Computed properties of Hf2PdSi2 (C2/m)

This crystal was built from Hf2NiSi2 (C2/m; itself a constructed crystal) by replacing Ni by Pd.

We optimised the atoms and lattice with plane-wave r2SCAN, keeping the symmetry. For comparison we relaxed it with the hybrid HSE06, PBEsol and the machine-learned potential PET-OMat-S.

Computing times, on virtual CPUs of a shared AMD EPYC server
Method | k-points | One run
r2SCAN | 10×10×4 | 2.4 min on 1 CPU
PBEsol | 10×10×4 | 86 s on 1 CPU
r2SCAN+rVV10 | 10×10×4 | 1.7 min on 4 CPUs
HSE06 | 10×10×4 | 70 s on 12 CPUs
PET-OMat-S | n/a | under 1 s on 1 CPU
One run is the wall time to compute the 10-atom cell from scratch, at fixed geometry with those k-points, plus any analysis of its bands, orbitals and charges, which differs between methods.

HSE06 tends to make a metal's bands too wide and its moments too large, so a GGA is often nearer to measurement. The density of states is a broadened average over interpolated bands, and can be 20% or more from the value at the Fermi level itself.

The crystal is monoclinic (C2/m). Its primitive cell in extended XYZ format, in Å:
10
Lattice="-1.956 -5.0969 0.0415 1.956 -5.0969 0.0415 0 4.537 8.2673" pbc="T T T"
Si 0 0.451 7.727
Si 0 -6.107 0.623
Si 0 -2.077 5.108
Si 0 -3.58 3.242
Pd 0 -2.256 1.151
Pd 0 -3.401 7.199
Hf 0 0.711 1.529
Hf 0 -6.367 6.821
Hf 0 0.772 4.97
Hf 0 -6.429 3.38

Property | Method and value
Formation energy (eV/atom) | r2SCAN gives −0.892, HSE06 gives −0.968, PBEsol gives −0.932, PET-OMat-S gives −0.860
Volume per atom (Å³) | r2SCAN gives 16.56, HSE06 gives 16.60, PBEsol gives 16.31, PET-OMat-S gives 16.75
Bulk modulus (GPa) | r2SCAN gives 171, PBEsol gives 173, PET-OMat-S gives 160
Density of states at E_F (states/eV per atom) | r2SCAN gives 0.37, HSE06 gives 0.29, PBEsol gives 0.40
Shear modulus (GPa) | r2SCAN gives 87, PBEsol gives 86, PET-OMat-S gives 71
Debye temperature from elasticity (K) | r2SCAN gives 376, PBEsol gives 373, PET-OMat-S gives 341

It has no band gap in r2SCAN, and the states at the Fermi level are mainly Hf d. It has none in HSE06 either.

At 0 K, PBEsol finds no imaginary vibration at the zone centre.